Relaxed structures from a DFT study of an interstitial O2 molecule in amorphous Ga-Zn oxide (Ga:Zn = 1:1)

They can include metastable forms and reference structures, such as a clean host or a free molecule. Learned potentials proposed many of the starting structures, and made any amorphous part.

A periodic cell (Ga36O92Zn36, net moment 2 μB), relaxed in r2SCAN:
164
Lattice="12.6973 0 0 0 12.6973 0 0 0 12.6973" pbc="T T T"
O 8.059 1.032 0.097
Zn 7.07 7.261 0.136
O 5.449 1.04 0.18
O 0.446 7.228 0.257
Zn 6.726 2.499 0.481
Zn 3.66 1.027 0.758
O 7.243 11.3 0.94
O 2.965 11.91 0.941
Ga 0.554 5.494 0.981
Zn 12.033 8.774 1.234
O 7.927 8.509 1.379
O 10.323 12.419 1.389
O 5.88 6.235 1.53
Ga 8.459 12.63 1.531
Ga 11.281 1.418 1.594
Zn 10.05 4.628 1.578
Zn 1.234 11.709 1.692
O 3.112 8.147 1.787
O 0.402 1.467 1.966
O 1.83 4.729 2.141
O 11.795 5.379 2.123
Ga 6.916 9.849 2.128
O 0.595 9.926 2.126
Zn 1.769 2.813 2.217
O 7.143 3.396 2.158
O 8.707 5.842 2.346
O 10.342 2.839 2.36
O 3.255 1.661 2.543
O 10.76 8.028 2.54
Ga 6.978 5.18 2.593
Zn 4.696 7.403 2.639
Ga 8.969 7.664 2.649
O 4.481 3.996 2.728
Ga 1.836 8.822 2.88
O 7.871 0.702 3.074
O 5.587 9.065 3.13
Ga 11.757 6.719 3.367
O 0.863 7.271 3.353
O 7.982 10.624 3.398
O 4.875 11.844 3.522
Ga 2.008 5.804 3.635
Ga 7.44 2.385 3.654
Ga 3.552 0.383 3.814
O 4.01 3.8 3.822
O 1.796 12.252 3.762
O 11.221 0.81 3.868
Zn 0.448 0.984 3.908
Zn 6.712 12.113 3.921
O 3.643 6.461 4.107
Ga 10.417 2.48 4.167
O 6.461 5.252 4.342
Zn 4.443 10.104 4.317
O 8.403 7.997 4.427
O 2.507 9.62 4.417
O 8.774 2.958 4.794
O 6.142 2.222 4.949
Zn 10.669 11.947 4.894
Ga 1.422 10.952 5.031
O 1.446 2.076 5.129
O 1.117 5.149 5.082
O 11.246 6.5 5.08
Ga 8.156 9.868 5.084
O 12.358 10.929 5.335
Zn 7.218 6.636 5.409
O 11.484 3.303 5.486
O 9.922 10.209 5.499
Zn 5.693 3.992 5.611
O 3.869 0.562 5.655
O 7.168 11.524 5.724
Ga 0.628 3.558 5.79
Ga 3.877 6.445 5.941
Zn 9.788 7.51 5.855
O 9.74 0.456 6.159
Zn 5.637 0.766 6.211
Zn 0.368 6.69 6.171
O 5.507 7.269 6.268
Zn 10.515 4.889 6.429
O 4.538 9.994 6.358
O 8.79 5.937 6.456
Ga 11.443 9.747 6.53
Zn 2.292 1.115 6.596
Zn 8.016 2.729 6.628
O 2.342 7.096 6.672
O 4.19 4.755 6.789
O 7.591 9.006 6.768
O 1.829 11.651 6.84
Zn 10.935 1.743 6.894
Ga 8.286 12.38 6.906
O 12.632 8.43 7.048
Ga 5.78 8.873 7.127
O 7.114 1.072 7.442
O 6.746 4.039 7.384
O 9.763 3.202 7.487
Ga 3.363 10.753 7.545
O 12.564 1.021 7.576
O 0.967 3.685 7.593
O 11.794 5.903 7.633
O 10.128 8.397 7.624
O 11.393 10.982 7.906
Ga 0.219 11.962 7.902
Zn 8.055 5.529 8.136
Ga 8.714 9.43 8.227
Zn 2.801 3.643 8.335
Ga 5.367 4.934 8.291
O 8.508 11.258 8.297
Ga 2.364 7.725 8.366
O 2.625 1.612 8.454
Ga 11.658 7.615 8.556
O 2.519 9.528 8.614
O 4.411 11.83 8.611
Zn 0.468 2.248 8.941
O 6.447 6.284 8.9
Zn 0.054 5.017 9.045
O 5.869 9.105 8.989
O 3.858 6.936 9.177
Ga 9.688 3.257 9.309
Zn 6.992 1.165 9.432
Ga 3.697 0.563 9.534
O 1.134 6.893 9.499
O 4.29 4.156 9.575
O 8.858 4.827 9.723
O 0.479 11.652 9.736
Zn 11.156 10.58 9.803
O 8.779 1.795 9.901
O 11.475 3.42 9.875
Ga 5.486 7.502 9.889
O 12.212 8.963 9.922
Zn 5.579 10.809 9.864
O 5.173 1.57 9.994
O 1.645 4.256 10.003
O 9.149 9.505 10.05
Zn 1.287 9.835 10.096
O 11.182 6.557 10.207
Zn 8.632 11.408 10.251
Zn 2.783 5.827 10.387
O 6.942 12.158 10.534
O 0.707 1.782 10.825
Ga 4.759 3.021 11.044
Ga 9.704 5.792 11.026
O 10.323 11.963 11.037
O 2.798 12.44 10.959
Zn 12.671 7.433 11.115
Ga 0.958 0.022 11.18
Zn 9.503 1.128 11.534
Ga 1.702 3.213 11.495
Ga 11.527 3.376 11.749
O 5.562 7.304 11.669
O 2.324 9.488 11.69
Zn 9.566 8.702 11.756
O 5.092 10.839 11.768
O 8.727 7.049 11.867
O 3.262 2.606 12.118
O 5.869 3.944 12.128
Ga 3.319 10.964 12.136
O 10.245 4.574 12.314
O 2.997 5.965 12.268
Ga 6.276 12.234 12.307
O 11.054 1.788 12.469
O 0.398 4.023 12.537
Zn 4.873 5.595 12.579
Zn 2.567 7.816 12.678
O 10.882 9.666 12.678
Ga 11.098 11.475 12.661
O 0.17 11.976 12.657

A periodic cell (Ga36O92Zn36, net moment 2 μB), relaxed in HSE06:
164
Lattice="12.6973 0 0 0 12.6973 0 0 0 12.6973" pbc="T T T"
O 8.056 1.026 0.095
Zn 7.093 7.26 0.131
O 5.454 1.032 0.18
O 0.443 7.218 0.254
Zn 6.724 2.5 0.481
Zn 3.671 1.02 0.766
O 7.238 11.3 0.944
O 2.965 11.905 0.931
Ga 0.545 5.494 0.985
Zn 12.022 8.775 1.24
O 7.927 8.508 1.388
O 10.314 12.432 1.383
O 5.89 6.237 1.527
Ga 8.452 12.632 1.526
Ga 11.272 1.429 1.595
Zn 10.051 4.633 1.58
Zn 1.245 11.676 1.682
O 3.099 8.143 1.803
O 0.381 1.497 1.977
O 1.816 4.739 2.147
O 11.793 5.388 2.125
Ga 6.919 9.846 2.127
O 0.596 9.912 2.135
Zn 1.762 2.82 2.215
O 7.143 3.399 2.163
O 8.706 5.848 2.345
O 10.34 2.844 2.369
O 3.24 1.656 2.543
O 10.758 8.021 2.547
Ga 6.985 5.183 2.588
Zn 4.696 7.405 2.635
O 4.469 3.986 2.702
Ga 8.969 7.666 2.653
Ga 1.83 8.812 2.898
O 7.856 0.704 3.06
O 5.577 9.078 3.112
Ga 11.755 6.719 3.373
O 0.858 7.269 3.375
O 7.982 10.617 3.396
O 4.868 11.86 3.544
Ga 2.001 5.803 3.643
Ga 7.442 2.384 3.651
Ga 3.543 0.391 3.821
O 4.013 3.794 3.783
O 1.793 12.252 3.768
O 11.214 0.811 3.873
Zn 0.443 0.982 3.9
Zn 6.715 12.105 3.915
O 3.636 6.454 4.109
Ga 10.418 2.477 4.169
O 6.468 5.265 4.332
Zn 4.439 10.111 4.313
O 8.404 8.002 4.426
O 2.5 9.628 4.42
O 8.775 2.938 4.793
O 6.148 2.235 4.945
Zn 10.673 11.944 4.902
Ga 1.422 10.958 5.035
O 1.421 2.073 5.141
O 1.111 5.139 5.082
O 11.242 6.499 5.08
Ga 8.169 9.872 5.083
O 12.363 10.925 5.337
Zn 7.219 6.646 5.408
O 11.477 3.3 5.491
O 9.935 10.19 5.499
Zn 5.715 4.01 5.609
O 3.862 0.592 5.653
O 7.188 11.517 5.713
Ga 0.618 3.557 5.798
Ga 3.884 6.451 5.938
Zn 9.785 7.508 5.858
O 9.739 0.449 6.165
Zn 5.627 0.805 6.21
Zn 0.368 6.689 6.171
O 5.505 7.287 6.257
Zn 10.512 4.893 6.432
O 4.541 10.001 6.365
O 8.786 5.941 6.464
Ga 11.455 9.747 6.532
Zn 2.283 1.115 6.598
Zn 8.024 2.724 6.631
O 2.35 7.09 6.673
O 4.208 4.767 6.777
O 7.596 9.016 6.772
O 1.827 11.647 6.845
Zn 10.931 1.739 6.894
Ga 8.28 12.381 6.9
O 12.631 8.427 7.048
Ga 5.786 8.881 7.124
O 7.112 1.066 7.441
O 6.749 4.029 7.39
O 9.764 3.199 7.499
Ga 3.361 10.744 7.549
O 12.553 1.014 7.597
O 0.964 3.678 7.597
O 11.797 5.907 7.632
O 10.137 8.399 7.623
O 11.409 10.976 7.907
Ga 0.224 11.963 7.911
Zn 8.047 5.519 8.143
Ga 8.734 9.441 8.21
Ga 5.365 4.924 8.283
O 8.522 11.263 8.286
Zn 2.795 3.626 8.352
Ga 2.368 7.715 8.362
O 2.626 1.604 8.458
Ga 11.662 7.616 8.552
O 2.509 9.518 8.602
O 4.392 11.819 8.625
Zn 0.456 2.248 8.948
O 6.433 6.279 8.882
Zn 0.055 5.018 9.043
O 5.855 9.101 8.983
O 3.855 6.938 9.182
Ga 9.686 3.26 9.316
Zn 6.99 1.163 9.435
Ga 3.692 0.557 9.539
O 1.14 6.887 9.496
O 4.294 4.146 9.564
O 8.869 4.832 9.727
O 0.479 11.648 9.742
Zn 11.168 10.581 9.802
O 8.774 1.807 9.912
O 11.472 3.419 9.884
Ga 5.486 7.496 9.878
O 12.215 8.955 9.923
Zn 5.577 10.803 9.867
O 5.165 1.565 9.995
O 1.648 4.249 10.005
O 9.15 9.512 10.034
Zn 1.293 9.829 10.093
O 11.185 6.554 10.199
Zn 8.638 11.412 10.234
Zn 2.779 5.827 10.388
O 6.945 12.15 10.536
O 0.706 1.776 10.831
Ga 4.751 3.016 11.04
Ga 9.714 5.793 11.027
O 10.321 11.96 11.043
O 2.789 12.436 10.957
Zn 12.674 7.419 11.108
Ga 0.954 0.018 11.183
Zn 9.503 1.128 11.539
Ga 1.697 3.206 11.493
O 5.597 7.298 11.65
Zn 9.578 8.714 11.732
O 2.329 9.491 11.691
Ga 11.529 3.382 11.753
O 5.091 10.845 11.768
O 8.758 7.055 11.875
O 3.256 2.603 12.107
O 5.864 3.933 12.116
Ga 3.321 10.966 12.129
O 10.254 4.58 12.313
O 3.019 5.98 12.258
Ga 6.279 12.231 12.306
O 11.048 1.801 12.473
O 0.402 4.03 12.531
Zn 4.895 5.605 12.566
Zn 2.564 7.819 12.694
O 10.884 9.675 12.68
Ga 11.094 11.482 12.666
O 0.163 11.984 12.662

A periodic cell (Ga36O92Zn36, charge -1, net moment 1 μB), relaxed in r2SCAN:
164
Lattice="12.6973 0 0 0 12.6973 0 0 0 12.6973" pbc="T T T"
O 5.476 1.028 0.098
O 8.095 1.036 0.074
Zn 7.06 7.325 0.141
O 0.454 7.253 0.228
Zn 6.731 2.483 0.473
Zn 3.68 0.998 0.671
O 3.019 11.87 0.898
Ga 0.561 5.525 0.965
O 7.276 11.312 0.952
Zn 12.02 8.741 1.237
O 10.38 12.423 1.343
O 7.898 8.492 1.443
O 5.843 6.23 1.534
Ga 8.523 12.644 1.501
Ga 11.369 1.454 1.579
Zn 10.045 4.637 1.569
Zn 1.323 11.588 1.667
O 3.128 8.182 1.776
O 0.482 1.668 1.962
O 1.881 4.835 2.052
O 11.793 5.389 2.094
O 0.597 9.876 2.144
Ga 6.923 9.864 2.149
O 7.033 3.367 2.174
O 10.341 2.842 2.311
Zn 2.002 2.904 2.311
O 8.672 5.807 2.359
O 3.416 1.627 2.454
Ga 6.925 5.159 2.585
O 10.761 7.997 2.562
Zn 4.694 7.415 2.651
Ga 8.966 7.627 2.662
Ga 1.843 8.77 2.912
O 7.958 0.72 3.048
O 5.596 9.073 3.147
Ga 11.792 6.69 3.381
O 0.895 7.229 3.391
O 8 10.636 3.415
O 4.946 11.84 3.462
Ga 7.485 2.391 3.65
Ga 2.084 5.714 3.672
O 1.861 12.266 3.692
Ga 3.646 0.403 3.777
O 11.264 0.822 3.763
Zn 0.516 1.011 3.811
Zn 6.769 12.155 3.885
O 2.961 3.762 4.024
Ga 10.445 2.484 4.119
O 3.651 6.537 4.146
O 6.388 5.215 4.327
Zn 4.453 10.134 4.3
O 8.387 7.986 4.436
O 2.521 9.645 4.411
O 8.828 3.043 4.731
O 3.878 3.076 4.659
Zn 10.705 11.97 4.816
Ga 1.443 11.002 4.986
O 6.337 2.142 5.065
O 0.99 5.161 5.054
O 11.209 6.478 5.078
Ga 8.165 9.87 5.079
O 1.311 1.928 5.273
O 12.373 10.926 5.251
Zn 7.193 6.57 5.393
O 11.48 3.296 5.473
Zn 5.521 3.928 5.52
O 9.926 10.252 5.479
O 3.944 0.396 5.646
O 7.156 11.618 5.731
Ga 0.629 3.532 5.766
Zn 9.771 7.514 5.843
Ga 3.864 6.478 5.974
O 9.777 0.489 6.064
Zn 5.737 0.597 6.199
Zn 0.334 6.694 6.159
O 5.519 7.256 6.299
O 4.548 9.995 6.345
Zn 10.49 4.885 6.396
O 8.77 5.949 6.446
Zn 7.936 2.759 6.544
Ga 11.465 9.773 6.479
Zn 2.431 1.098 6.569
O 2.307 7.105 6.681
O 7.583 9.075 6.752
O 1.823 11.679 6.82
Zn 10.923 1.784 6.87
O 4.098 4.82 6.901
Ga 8.353 12.434 6.885
O 12.615 8.429 7.015
Ga 5.783 8.875 7.122
O 6.692 4.095 7.302
O 7.172 1.079 7.483
O 9.71 3.222 7.451
Ga 3.367 10.774 7.509
O 0.987 3.709 7.562
O 10.125 8.432 7.575
O 12.46 1.054 7.702
O 11.726 5.927 7.692
O 11.444 10.998 7.86
Ga 0.238 12.021 7.899
Zn 8.038 5.525 8.117
Ga 8.737 9.48 8.186
Zn 2.862 3.695 8.254
Ga 5.381 4.966 8.288
O 8.588 11.309 8.271
O 2.671 1.644 8.421
Ga 2.329 7.743 8.37
Ga 11.622 7.657 8.549
O 2.512 9.552 8.576
O 4.421 11.844 8.586
Zn 0.548 2.274 8.937
Zn 0.151 5.005 8.941
O 6.455 6.307 8.926
O 5.882 9.123 8.977
O 3.841 7.004 9.189
Ga 9.72 3.27 9.272
Zn 7.05 1.182 9.44
Ga 3.734 0.592 9.514
O 1.092 6.87 9.485
O 4.328 4.2 9.603
O 8.858 4.824 9.695
O 0.508 11.691 9.735
Zn 11.207 10.637 9.761
Zn 5.618 10.837 9.826
O 8.838 1.812 9.913
O 11.497 3.495 9.851
Ga 5.484 7.534 9.897
O 12.264 9.015 9.867
O 5.212 1.595 9.962
O 1.701 4.239 9.952
O 9.164 9.522 9.996
Zn 1.321 9.884 10.08
Zn 8.68 11.412 10.244
O 10.961 6.876 10.312
Zn 2.841 5.799 10.355
O 6.987 12.158 10.515
O 0.752 1.807 10.827
O 2.838 12.455 10.94
Ga 4.796 3.035 11.031
Ga 9.625 5.778 11.041
O 10.374 11.965 11.028
Zn 12.682 7.465 11.084
Ga 0.994 0.05 11.191
Zn 9.569 1.138 11.537
Ga 1.731 3.253 11.493
Zn 9.816 8.534 11.507
Ga 11.543 3.411 11.72
O 5.552 7.338 11.677
O 2.361 9.48 11.654
O 5.144 10.825 11.734
O 8.705 7.054 11.911
O 3.291 2.619 12.091
O 5.904 3.951 12.126
Ga 3.371 10.946 12.087
O 3.021 5.973 12.23
O 10.228 4.569 12.297
Ga 6.327 12.218 12.29
O 11.124 1.809 12.448
O 0.403 4.121 12.443
Zn 4.889 5.598 12.574
O 10.947 9.622 12.609
Ga 11.147 11.435 12.644
Zn 2.581 7.81 12.677
O 0.217 11.984 12.671

A periodic cell (Ga36O92Zn36, charge -1, net moment 1 μB), relaxed in HSE06:
164
Lattice="12.6973 0 0 0 12.6973 0 0 0 12.6973" pbc="T T T"
O 5.482 1.015 0.108
O 8.094 1.038 0.073
Zn 7.074 7.323 0.14
O 0.449 7.245 0.223
Zn 6.722 2.483 0.479
Zn 3.691 0.994 0.683
O 3.01 11.87 0.885
Ga 0.557 5.524 0.965
O 7.276 11.312 0.959
Zn 12.009 8.743 1.239
O 10.375 12.438 1.335
O 5.848 6.228 1.536
O 7.9 8.491 1.452
Ga 8.519 12.651 1.494
Ga 11.367 1.467 1.577
Zn 10.048 4.643 1.573
Zn 1.322 11.572 1.656
O 3.115 8.179 1.787
O 0.469 1.683 1.972
O 1.869 4.843 2.055
O 11.793 5.398 2.093
O 0.597 9.868 2.146
Ga 6.926 9.86 2.15
O 7.033 3.368 2.183
O 10.349 2.848 2.319
Zn 1.999 2.909 2.306
O 8.667 5.811 2.359
O 3.402 1.619 2.46
Ga 6.925 5.157 2.585
Zn 4.689 7.415 2.648
O 10.758 7.989 2.567
Ga 8.965 7.626 2.667
Ga 1.835 8.765 2.922
O 7.945 0.721 3.037
O 5.588 9.08 3.129
Ga 11.793 6.69 3.384
O 0.89 7.229 3.405
O 7.99 10.627 3.424
O 4.94 11.845 3.473
Ga 7.489 2.387 3.653
Ga 2.08 5.715 3.673
O 1.855 12.266 3.7
Ga 3.638 0.401 3.78
O 11.262 0.824 3.77
Zn 0.512 1.01 3.811
Zn 6.769 12.149 3.876
O 2.989 3.771 4.004
Ga 10.451 2.482 4.122
O 3.644 6.535 4.151
O 6.395 5.223 4.325
Zn 4.449 10.134 4.295
O 8.39 7.988 4.439
O 2.513 9.651 4.409
O 3.887 3.1 4.634
O 8.833 3.025 4.732
Zn 10.709 11.971 4.827
Ga 1.442 11.003 4.989
O 6.346 2.148 5.069
O 0.996 5.155 5.054
O 11.21 6.473 5.075
Ga 8.174 9.868 5.081
O 1.315 1.943 5.263
O 12.376 10.924 5.254
Zn 7.194 6.572 5.399
O 11.48 3.293 5.478
Zn 5.535 3.933 5.519
O 9.932 10.242 5.48
O 3.943 0.416 5.64
O 7.158 11.637 5.727
Ga 0.625 3.535 5.769
Zn 9.772 7.505 5.844
Ga 3.867 6.481 5.974
O 9.781 0.484 6.076
Zn 5.743 0.6 6.189
Zn 0.336 6.692 6.158
O 5.516 7.268 6.298
Zn 10.49 4.885 6.403
O 4.547 9.997 6.35
Zn 7.938 2.757 6.549
O 8.769 5.949 6.455
Ga 11.473 9.774 6.477
Zn 2.425 1.095 6.56
O 2.314 7.101 6.688
O 7.581 9.095 6.752
O 1.822 11.67 6.822
Zn 10.924 1.783 6.874
O 4.108 4.825 6.897
Ga 8.348 12.442 6.884
O 12.606 8.426 7.01
Ga 5.783 8.88 7.123
O 6.692 4.093 7.308
O 7.174 1.079 7.491
O 9.715 3.22 7.464
Ga 3.363 10.763 7.514
O 0.989 3.706 7.561
O 10.126 8.432 7.571
O 12.467 1.046 7.701
O 11.732 5.933 7.692
O 11.454 10.993 7.858
Ga 0.241 12.017 7.901
Zn 8.031 5.515 8.125
Ga 8.753 9.495 8.17
Zn 2.867 3.694 8.253
Ga 5.379 4.963 8.285
O 8.599 11.316 8.262
O 2.678 1.64 8.415
Ga 2.335 7.73 8.375
Ga 11.618 7.659 8.542
O 2.505 9.538 8.568
O 4.403 11.832 8.597
Zn 0.572 2.263 8.929
Zn 0.148 4.998 8.94
O 6.447 6.306 8.915
O 5.869 9.118 8.974
O 3.842 6.999 9.196
Ga 9.719 3.274 9.281
Zn 7.048 1.182 9.448
Ga 3.73 0.588 9.514
O 1.104 6.859 9.491
O 4.334 4.19 9.595
O 8.865 4.829 9.702
O 0.506 11.685 9.734
Zn 11.213 10.634 9.758
Zn 5.613 10.832 9.829
O 8.835 1.826 9.926
O 11.491 3.504 9.862
O 1.707 4.226 9.949
Ga 5.484 7.527 9.892
O 12.266 9.005 9.863
O 5.203 1.587 9.97
O 9.172 9.531 9.978
Zn 1.324 9.878 10.075
Zn 8.683 11.415 10.231
O 10.96 6.875 10.303
Zn 2.831 5.797 10.361
O 6.988 12.15 10.521
O 0.749 1.797 10.821
O 2.827 12.449 10.93
Ga 4.784 3.032 11.027
Ga 9.63 5.784 11.042
O 10.37 11.964 11.03
Zn 12.679 7.451 11.075
Ga 0.989 0.043 11.187
Zn 9.571 1.141 11.543
Ga 1.723 3.24 11.485
Zn 9.816 8.546 11.491
Ga 11.543 3.425 11.724
O 5.577 7.331 11.665
O 2.363 9.485 11.652
O 5.138 10.828 11.735
O 8.719 7.062 11.909
O 3.282 2.613 12.082
O 5.892 3.939 12.121
Ga 3.368 10.949 12.079
O 3.035 5.986 12.226
O 10.234 4.583 12.299
Ga 6.326 12.21 12.293
O 0.409 4.125 12.436
O 11.12 1.828 12.452
Zn 4.9 5.604 12.57
O 10.943 9.631 12.611
Ga 11.141 11.441 12.645
Zn 2.576 7.814 12.688
O 0.208 11.989 12.666

A periodic cell (Ga36O92Zn36, charge -2), relaxed in r2SCAN:
164
Lattice="12.6973 0 0 0 12.6973 0 0 0 12.6973" pbc="T T T"
O 8.063 0.999 0.035
O 5.462 1.063 0.023
O 0.196 11.981 0.002
Zn 7.067 7.343 0.101
O 0.466 7.234 0.248
Zn 6.734 2.5 0.406
Zn 3.696 1.056 0.688
O 7.238 11.309 0.916
O 3.018 11.925 0.913
Ga 0.559 5.51 1.018
Zn 12.017 8.732 1.252
O 10.319 12.39 1.321
O 7.898 8.475 1.433
O 5.826 6.252 1.493
Ga 8.476 12.623 1.5
Ga 11.306 1.422 1.641
Zn 10.038 4.615 1.61
Zn 1.319 11.593 1.673
O 3.138 8.228 1.757
O 0.431 1.644 2.041
O 7.022 3.397 2.097
O 1.876 4.789 2.081
O 11.779 5.367 2.126
O 0.604 9.877 2.143
Ga 6.932 9.862 2.119
O 10.236 2.814 2.335
Zn 1.962 2.88 2.42
O 8.661 5.805 2.373
O 3.488 1.714 2.475
Ga 6.909 5.181 2.536
Zn 4.682 7.434 2.634
O 10.769 7.971 2.57
Ga 8.971 7.625 2.666
Ga 1.838 8.751 2.914
O 7.832 0.728 3.008
O 5.593 9.099 3.122
O 0.902 7.203 3.348
Ga 11.803 6.663 3.422
O 8.038 10.635 3.358
Ga 7.333 2.399 3.597
O 4.909 11.861 3.56
O 11.135 0.763 3.668
Ga 2.091 5.639 3.728
O 1.863 12.313 3.717
Ga 3.633 0.458 3.783
Zn 0.416 0.975 3.873
Zn 6.752 12.113 3.912
Ga 10.323 2.415 4.142
O 3.631 6.602 4.135
O 3.19 4.047 4.287
O 6.316 5.172 4.271
Zn 4.438 10.116 4.304
O 8.341 7.969 4.427
O 2.51 9.652 4.409
O 2.254 2.938 4.584
O 5.956 2.219 4.797
O 8.667 2.926 4.752
Zn 10.71 11.909 4.79
Zn 5.005 3.885 4.997
O 0.823 5.185 5.006
Ga 8.186 9.861 5.05
Ga 1.445 11.019 4.99
O 11.135 6.511 5.094
O 12.376 10.858 5.189
O 11.429 3.339 5.34
Zn 7.153 6.496 5.377
O 9.957 10.183 5.47
Ga 0.659 3.452 5.646
O 3.846 0.602 5.657
O 0.588 1.506 5.699
O 7.258 11.515 5.683
Zn 9.685 7.495 5.884
O 9.848 0.492 6.025
Ga 3.91 6.453 5.958
Zn 5.62 0.866 6.2
Zn 0.306 6.644 6.174
O 5.532 7.292 6.24
O 4.55 10.003 6.349
Zn 10.514 4.876 6.362
O 8.708 5.884 6.449
Ga 11.515 9.718 6.459
Zn 2.249 1.083 6.556
Zn 8.013 2.861 6.588
O 2.331 6.973 6.699
Zn 11.128 1.754 6.776
O 4.274 4.734 6.779
O 7.625 9.048 6.767
O 1.795 11.652 6.845
Ga 8.383 12.448 6.802
O 12.669 8.382 7.027
Ga 5.815 8.887 7.105
O 7.156 1.083 7.331
O 9.843 3.192 7.425
O 1.014 3.674 7.483
Ga 3.346 10.74 7.523
O 10.161 8.409 7.587
O 11.701 5.904 7.703
O 6.928 3.851 7.785
O 11.498 10.926 7.85
Ga 0.224 12.036 7.974
O 12.199 0.982 8.144
Zn 2.855 3.657 8.214
Ga 5.471 4.824 8.239
Zn 8.078 5.509 8.195
Ga 8.799 9.52 8.152
O 8.637 11.353 8.217
Ga 2.29 7.71 8.346
O 2.608 1.611 8.425
Ga 11.661 7.633 8.571
O 2.482 9.513 8.564
O 4.383 11.825 8.591
O 6.411 6.305 8.825
Zn 0.143 4.958 8.905
Zn 0.554 2.298 8.987
O 5.848 9.122 8.959
Ga 9.767 3.246 9.24
O 3.789 7.016 9.208
Zn 7.046 1.264 9.327
Ga 3.702 0.578 9.505
O 4.293 4.192 9.534
O 1.042 6.837 9.456
O 8.945 4.812 9.729
Ga 5.46 7.506 9.84
Zn 11.22 10.617 9.764
Zn 5.62 10.839 9.807
O 0.531 11.639 9.792
O 5.194 1.603 9.876
O 8.838 1.806 9.882
O 11.517 3.506 9.893
O 1.682 4.196 9.933
O 12.287 8.997 9.889
O 9.192 9.573 9.971
Zn 1.347 9.856 10.112
Zn 8.695 11.482 10.18
Zn 2.835 5.758 10.326
O 10.968 6.893 10.345
O 6.981 12.196 10.435
O 0.74 1.811 10.911
Ga 4.792 3.03 10.972
O 10.383 11.968 11.018
O 2.832 12.476 10.96
Ga 9.668 5.764 11.084
Zn 0.002 7.438 11.106
Ga 0.979 0.047 11.22
Zn 9.566 1.137 11.52
Ga 1.732 3.264 11.519
Zn 9.842 8.529 11.453
O 5.576 7.322 11.622
O 2.394 9.498 11.683
O 5.152 10.867 11.713
Ga 11.554 3.389 11.758
O 8.716 7.061 11.893
O 5.918 3.964 12.038
O 3.314 2.645 12.068
Ga 3.387 10.982 12.107
O 3.029 5.97 12.199
Ga 6.355 12.266 12.229
O 10.251 4.564 12.346
O 11.085 1.804 12.499
O 0.409 4.133 12.461
Zn 4.901 5.602 12.523
O 10.95 9.604 12.607
Ga 11.127 11.42 12.641
Zn 2.587 7.801 12.675
